Relaxed structures: I41md NbAs(001) on I4/mmm Ba4Sb2O(001)

9 cells of NbAs(001) on 4 of Ba4Sb2O(001), with [100] along [010]; the film is strained by +1.4% and +1.4% in the plane and −1.2% along its normal. The learned potential PET-MAD placed the film on the substrate, for up to three pairs of terminations. DFT then relaxed up to 6 Å on each side of the interface, with the rest of the substrate held and the rest of the film rigid, and the same atoms of each slab alone.

The interface (36 As, 48 Ba, 36 Nb, 12 O and 24 Sb atoms), relaxed in r2SCAN+rVV10:
156
Lattice="10.5025 0 0 0 10.5025 0 0 0 50.4" pbc="T T F"
Ba 0 0.003 7.134
Ba 5.251 0.003 7.134
Ba 0 5.254 7.134
Ba 5.251 5.254 7.134
Sb 2.627 2.626 7.701
Sb 7.878 2.626 7.701
Sb 2.627 7.878 7.701
Sb 7.878 7.878 7.701
O 0.005 0.003 9.769
O 5.257 0.003 9.769
O 0.005 5.254 9.769
O 5.257 5.254 9.769
Ba 2.623 0 10.118
Ba 7.874 0 10.118
Ba 0.003 2.629 10.121
Ba 5.254 2.629 10.121
Ba 2.623 5.251 10.118
Ba 7.874 5.251 10.118
Ba 0.003 7.88 10.121
Ba 5.254 7.88 10.121
Sb 2.626 2.626 12.755
Sb 7.877 2.626 12.755
Sb 2.626 7.877 12.755
Sb 7.877 7.877 12.755
Ba 0 0 13.355
Ba 5.251 0 13.355
Ba 0 5.251 13.355
Ba 5.251 5.251 13.355
Ba 2.626 2.626 16.254
Ba 7.877 2.626 16.254
Ba 2.626 7.877 16.254
Ba 7.877 7.877 16.254
Sb 0 0 16.854
Sb 5.251 0 16.854
Sb 0 5.251 16.854
Sb 5.251 5.251 16.854
Ba 2.626 0 19.362
Ba 7.877 0 19.362
Ba 0 2.626 19.362
O 2.626 2.626 19.362
Ba 5.251 2.626 19.362
O 7.877 2.626 19.362
Ba 2.626 5.251 19.362
Ba 7.877 5.251 19.362
Ba 0 7.877 19.362
O 2.626 7.877 19.362
Ba 5.251 7.877 19.362
O 7.877 7.877 19.362
Sb 0 0 21.87
Sb 5.251 0 21.87
Sb 0 5.251 21.87
Sb 5.251 5.251 21.87
Ba 2.626 2.626 22.47
Ba 7.877 2.626 22.47
Ba 2.626 7.877 22.47
Ba 7.877 7.877 22.47
Ba 0 0 25.37
Ba 5.251 0 25.37
Ba 0 5.251 25.37
Ba 5.251 5.251 25.37
Sb 2.626 2.626 25.969
Sb 7.877 2.626 25.969
Sb 2.626 7.877 25.969
Sb 7.877 7.877 25.969
O 5.279 5.277 28.192
O 10.476 5.277 28.192
O 5.279 10.474 28.192
O 10.476 10.474 28.192
Ba 5.292 2.625 28.312
Ba 10.462 2.624 28.314
Ba 2.626 5.312 28.328
Ba 2.627 10.44 28.326
Ba 7.878 5.26 28.513
Ba 5.278 7.875 28.524
Ba 10.477 7.876 28.524
Ba 7.877 10.492 28.513
Sb 2.627 2.623 30.652
Sb 7.879 2.622 31.155
Sb 2.628 7.873 31.161
Ba 0.28 0.297 31.297
Ba 4.975 0.298 31.296
Ba 0.279 4.947 31.297
Ba 4.976 4.947 31.297
Sb 7.88 7.872 31.741
Nb 2.629 2.62 33.558
Nb 2.629 6.236 33.736
Nb 2.629 9.506 33.736
Nb 6.21 2.62 33.77
Nb 9.55 2.62 33.77
Nb 6.2 6.222 33.811
Nb 9.56 6.223 33.811
Nb 6.2 9.52 33.81
Nb 9.56 9.52 33.811
As 0.882 0.854 34.453
As 4.376 0.854 34.453
As 0.882 4.386 34.453
As 4.375 4.386 34.453
As 7.88 0.814 34.589
As 7.88 4.426 34.59
As 0.856 7.871 34.636
As 4.402 7.871 34.635
As 7.88 7.871 34.844
Nb 2.629 0.862 36.482
Nb 6.117 0.875 36.523
Nb 9.643 0.875 36.522
Nb 2.629 4.377 36.482
Nb 6.117 4.364 36.523
Nb 9.643 4.364 36.523
Nb 2.629 7.871 36.582
Nb 6.098 7.871 36.633
Nb 9.663 7.871 36.633
As 0.899 2.619 37.464
As 4.359 2.619 37.464
As 7.88 2.62 37.484
As 0.9 6.095 37.497
As 4.357 6.095 37.497
As 7.88 6.098 37.523
As 0.9 9.646 37.497
As 4.357 9.647 37.497
As 7.88 9.643 37.523
Nb 0.879 0.87 39.447
Nb 4.38 0.87 39.447
Nb 7.88 0.87 39.447
Nb 0.879 4.37 39.447
Nb 4.38 4.37 39.447
Nb 7.88 4.37 39.447
Nb 0.879 7.871 39.447
Nb 4.38 7.871 39.447
Nb 7.88 7.871 39.447
As 2.629 2.618 40.398
As 6.13 2.618 40.398
As 9.631 2.618 40.398
As 2.629 6.119 40.398
As 6.13 6.119 40.398
As 9.631 6.119 40.398
As 2.629 9.62 40.398
As 6.13 9.62 40.398
As 9.631 9.62 40.398
Nb 0.881 2.616 42.391
Nb 4.382 2.616 42.391
Nb 7.883 2.616 42.391
Nb 0.881 6.117 42.391
Nb 4.382 6.117 42.391
Nb 7.883 6.117 42.391
Nb 0.881 9.618 42.391
Nb 4.382 9.618 42.391
Nb 7.883 9.618 42.391
As 2.629 0.865 43.3
As 6.13 0.865 43.3
As 9.631 0.865 43.3
As 2.629 4.365 43.3
As 6.13 4.365 43.3
As 9.631 4.365 43.3
As 2.629 7.866 43.3
As 6.13 7.866 43.3
As 9.631 7.866 43.3

The strained slab of I41md NbAs(001) alone (36 As and 36 Nb atoms), relaxed in r2SCAN+rVV10:
72
Lattice="10.5025 0 0 0 10.5025 0 0 0 22.4" pbc="T T F"
Nb 2.635 2.62 6.511
Nb 6.135 2.62 6.511
Nb 9.636 2.62 6.511
Nb 2.635 6.121 6.511
Nb 6.135 6.121 6.511
Nb 9.636 6.121 6.511
Nb 2.635 9.622 6.511
Nb 6.135 9.622 6.511
Nb 9.636 9.622 6.511
As 0.884 0.87 6.922
As 4.385 0.87 6.922
As 7.886 0.87 6.922
As 0.884 4.37 6.922
As 4.385 4.37 6.922
As 7.886 4.37 6.922
As 0.884 7.871 6.922
As 4.385 7.871 6.922
As 7.886 7.871 6.922
Nb 2.635 0.863 9.001
Nb 6.135 0.863 9.001
Nb 9.636 0.863 9.001
Nb 2.635 4.364 9.001
Nb 6.135 4.364 9.001
Nb 9.636 4.364 9.001
Nb 2.635 7.865 9.001
Nb 6.135 7.865 9.001
Nb 9.636 7.865 9.001
As 0.884 2.614 9.977
As 4.385 2.614 9.977
As 7.886 2.614 9.977
As 0.884 6.115 9.977
As 4.385 6.115 9.977
As 7.886 6.115 9.977
As 0.884 9.616 9.977
As 4.385 9.616 9.977
As 7.886 9.616 9.977
Nb 0.885 0.863 11.943
Nb 4.386 0.863 11.943
Nb 7.887 0.863 11.943
Nb 0.885 4.364 11.943
Nb 4.386 4.364 11.943
Nb 7.887 4.364 11.943
Nb 0.885 7.865 11.943
Nb 4.386 7.865 11.943
Nb 7.887 7.865 11.943
As 2.636 2.612 12.894
As 6.137 2.612 12.894
As 9.637 2.612 12.894
As 2.636 6.113 12.894
As 6.137 6.113 12.894
As 9.637 6.113 12.894
As 2.636 9.614 12.894
As 6.137 9.614 12.894
As 9.637 9.614 12.894
Nb 0.888 2.61 14.887
Nb 4.389 2.61 14.887
Nb 7.889 2.61 14.887
Nb 0.888 6.111 14.887
Nb 4.389 6.111 14.887
Nb 7.889 6.111 14.887
Nb 0.888 9.611 14.887
Nb 4.389 9.611 14.887
Nb 7.889 9.611 14.887
As 2.636 0.859 15.796
As 6.136 0.859 15.796
As 9.637 0.859 15.796
As 2.636 4.359 15.796
As 6.136 4.359 15.796
As 9.637 4.359 15.796
As 2.636 7.86 15.796
As 6.136 7.86 15.796
As 9.637 7.86 15.796
